Relaxed structures from a DFT study of the aqueous equilibrium [Ga(H2O)6]³⁺ + C4H4NO2⁻ ⇌ [Ga(C4H5NO2)(OH)(H2O)4]²⁺ + H2O; ligand, in any protonation state: succinimidate

They can include metastable forms and fragments. Learned potentials proposed many of the starting structures.

A dissolved species (4 C, 1 Ga, 14 H, 1 N and 7 O atoms, charge +2, singlet), relaxed in B3LYP-D4 in a continuum of water:
27
pbc="F F F"
Ga 0.586 -0.734 -0.642
O -1 -0.753 2.252
C -1.027 0.346 1.687
C -1.7 1.578 2.24
C -1.503 2.626 1.148
C -0.681 1.913 0.103
O -0.263 2.434 -0.937
N -0.449 0.602 0.461
H -1.218 1.84 3.194
H -2.752 1.342 2.455
H -0.959 3.524 1.477
H -2.443 2.961 0.683
O -0.011 -2.266 0.471
O 1.297 0.656 -1.86
O -1.001 -1.057 -1.881
O 2.262 -0.509 0.496
O 1.617 -2.077 -1.806
H 0.673 -2.916 0.709
H -0.396 -1.871 1.322
H 1.292 0.438 -2.808
H 0.73 1.483 -1.71
H -0.845 -0.924 -2.832
H -1.44 -1.921 -1.791
H 3.059 -0.192 0.035
H 2.533 -1.28 1.025
H 2.495 -2.337 -1.479
H 1.146 -2.904 -2.011

A dissolved species (4 C, 1 Ga, 14 H, 1 N and 7 O atoms, charge +2, singlet), relaxed in B3LYP-D4 in a continuum of water:
27
pbc="F F F"
Ga -1.154 0.937 -0.102
O 0.813 0.466 -0.113
C 1.359 -0.655 -0.062
C 2.84 -0.891 -0.001
C 2.971 -2.419 0.04
C 1.548 -2.934 -0.005
O 1.158 -4.083 0.001
N 0.695 -1.828 -0.058
H 3.308 -0.426 -0.882
H 3.241 -0.384 0.89
H 3.452 -2.792 0.957
H 3.523 -2.834 -0.816
O -1.762 -0.807 -0.336
O -1.059 1.278 -2.104
O -1.164 0.868 1.943
O -2.973 1.884 -0.042
O -0.396 2.813 0.079
H -2.588 -0.976 0.141
H -1.113 2.201 -2.408
H -3.537 1.644 0.714
H 0.471 2.882 0.515
H -1.741 0.186 2.329
H -1.357 1.696 2.415
H -0.347 -1.831 -0.115
H -0.975 3.477 0.493
H -1.692 0.766 -2.637
H -3.521 1.765 -0.839

A dissolved species (4 C, 1 Ga, 14 H, 1 N and 7 O atoms, charge +2, singlet), relaxed in B3LYP-D4 in a continuum of water:
27
pbc="F F F"
Ga 0.615 -0.786 -0.566
O -1.203 -0.779 2.188
C -1.188 0.314 1.611
C -1.913 1.545 2.097
C -1.563 2.61 1.062
C -0.688 1.881 0.071
O -0.204 2.393 -0.944
N -0.502 0.567 0.443
H -1.567 1.779 3.115
H -2.988 1.319 2.157
H -2.434 3.021 0.529
H -0.996 3.46 1.472
O -1.019 -1.506 -1.551
O 2.328 -0.161 0.355
O 1.708 -2.201 -1.577
O 0.438 -2.162 0.846
O 0.942 0.446 -2.087
H 0.582 1.352 -1.798
H -1.204 -2.456 -1.447
H -1.056 -1.32 -2.506
H 2.765 -0.813 0.931
H 3.022 0.216 -0.215
H 2.648 -2.261 -1.331
H 1.683 -2.14 -2.548
H -0.263 -1.819 1.496
H 0.185 -3.053 0.55
H 1.872 0.554 -2.351

A dissolved species (4 C, 1 Ga, 14 H, 1 N and 7 O atoms, charge +2, singlet), relaxed in B3LYP-D4 in a continuum of water:
27
pbc="F F F"
Ga 0.595 -0.732 -0.636
O -1.486 -0.86 1.919
C -1.266 0.29 1.526
C -1.866 1.534 2.135
C -1.343 2.664 1.252
C -0.435 1.968 0.269
O 0.233 2.542 -0.598
N -0.442 0.603 0.466
H -1.535 1.604 3.183
H -2.961 1.434 2.141
H -0.766 3.429 1.792
H -2.133 3.184 0.689
O -0.432 -2.27 0.093
O 1.726 0.675 -1.456
O -0.729 -0.616 -2.18
O 2.019 -0.949 0.806
O 1.648 -2.06 -1.793
H 0.088 -3.057 0.328
H -0.898 -1.926 0.926
H 1.909 0.584 -2.407
H 1.245 1.553 -1.296
H -0.363 -0.377 -3.049
H -1.287 -1.402 -2.32
H 2.932 -0.731 0.545
H 2.056 -1.812 1.255
H 2.376 -2.531 -1.351
H 1.115 -2.741 -2.241

A dissolved species with 12 outer waters (4 C, 1 Ga, 38 H, 1 N and 19 O atoms, charge +2, singlet), relaxed in B3LYP-D4 in a continuum of water:
63
pbc="F F F"
Ga -0.453 1.126 0.35
O -2.553 1.507 2.926
C -2.451 2.525 2.23
C -3.181 3.816 2.517
C -2.725 4.747 1.4
C -1.757 3.905 0.604
O -1.124 4.323 -0.375
N -1.662 2.629 1.107
H -2.905 4.161 3.525
H -4.263 3.617 2.522
H -2.206 5.651 1.751
H -3.537 5.072 0.732
O -1.193 -0.205 1.609
O 0.318 2.34 -1.071
O -1.894 0.563 -0.957
O 0.993 1.699 1.631
O 0.765 -0.302 -0.43
H -0.615 -0.901 2.026
H -1.726 0.282 2.304
H 0.069 2.032 -1.984
H -0.151 3.225 -0.939
H -1.649 0.732 -1.899
H -2.198 -0.39 -0.896
H 1.751 2.131 1.15
H 1.415 0.954 2.155
H 1.722 -0.267 -0.139
H 0.452 -1.247 -0.279
O -0.109 -2.778 -0.157
H 0.156 -3.175 -1.021
H -1.071 -2.589 -0.26
O 1.124 -0.803 -3.183
H 1.108 -0.575 -2.226
H 2.024 -0.604 -3.483
O 3.312 -0.186 0.359
H 3.136 -0.308 1.326
H 3.907 -0.902 0.09
O 2.249 -0.293 2.832
H 1.644 -1.069 2.834
H 2.626 -0.2 3.74
O 0.345 -2.221 2.462
H 0.3 -2.662 1.582
H -0.025 -2.846 3.104
O -0.686 1.219 -3.299
H -0.052 0.496 -3.524
H -0.939 1.655 -4.127
O 0.367 -3.442 -2.765
H 0.739 -2.573 -3.04
H 0.914 -4.142 -3.194
O 2.973 2.566 -0.005
H 2.271 2.587 -0.683
H 3.301 1.641 -0.025
O -2.324 -3.236 -3.19
H -1.341 -3.347 -3.131
H -2.474 -2.699 -3.983
O 1.81 -5.494 -3.914
H 1.681 -5.559 -4.874
H 2.772 -5.429 -3.803
O 3.375 0.077 5.299
H 2.776 0.487 5.943
H 3.674 -0.739 5.731
O -2.651 -1.977 -0.838
H -3.499 -2.191 -0.419
H -2.653 -2.419 -1.731

A dissolved species with 12 outer waters (4 C, 1 Ga, 38 H, 1 N and 19 O atoms, charge +2, singlet), relaxed in B3LYP-D4 in a continuum of water:
63
pbc="F F F"
Ga 0.011 -0.091 -0.667
O 1.952 -0.867 -0.666
C 2.333 -2.04 -0.815
C 3.76 -2.509 -0.761
C 3.662 -4.021 -1.011
C 2.18 -4.291 -1.185
O 1.632 -5.355 -1.402
N 1.505 -3.083 -1.053
H 4.34 -1.968 -1.523
H 4.18 -2.247 0.222
H 4.036 -4.628 -0.173
H 4.19 -4.349 -1.919
O -0.782 -1.761 -1.09
O 0.298 0.333 -2.617
O -0.024 -0.34 1.314
O -1.707 0.991 -0.66
O 1.056 1.611 -0.282
H -1.536 -2.006 -0.517
H 0.082 1.277 -2.88
H -2.417 0.654 -0.014
H 1.773 1.493 0.421
H -0.548 -1.07 1.735
H -0.176 0.479 1.871
H 0.472 -2.897 -1.114
H 0.475 2.353 0.027
H -0.276 -0.254 -3.176
H -2.151 1.027 -1.55
O -2.631 0.315 3.529
H -1.879 0.947 3.423
H -3.122 0.597 4.315
O 2.001 2.267 3.926
H 2.267 3.177 4.134
H 2.218 1.753 4.721
O -2.934 1.034 -3.066
H -2.559 1.717 -3.646
H -3.887 1.215 -3.043
O -0.163 2.851 -3.314
H -0.803 3.26 -2.711
H 0.718 3.177 -3.008
O -3.587 0.129 0.916
H -3.54 -0.843 0.761
H -3.337 0.24 1.861
O -1.535 -1.389 -3.644
H -2.213 -0.689 -3.566
H -1.387 -1.682 -2.705
O -2.977 -2.529 0.533
H -2.52 -2.596 1.404
H -3.521 -3.325 0.44
O 2.335 3.201 -2.26
H 2.59 4.03 -1.827
H 2.024 2.62 -1.534
O -0.854 3.335 0.525
H -1.027 4.241 0.228
H -1.447 2.745 0.013
O -0.482 1.812 2.802
H -0.633 2.515 2.133
H 0.356 2.04 3.266
O 2.966 1.331 1.488
H 2.671 1.624 2.382
H 3.154 0.384 1.578
O -1.525 -2.05 2.761
H -1.966 -1.303 3.234
H -1.093 -2.594 3.436
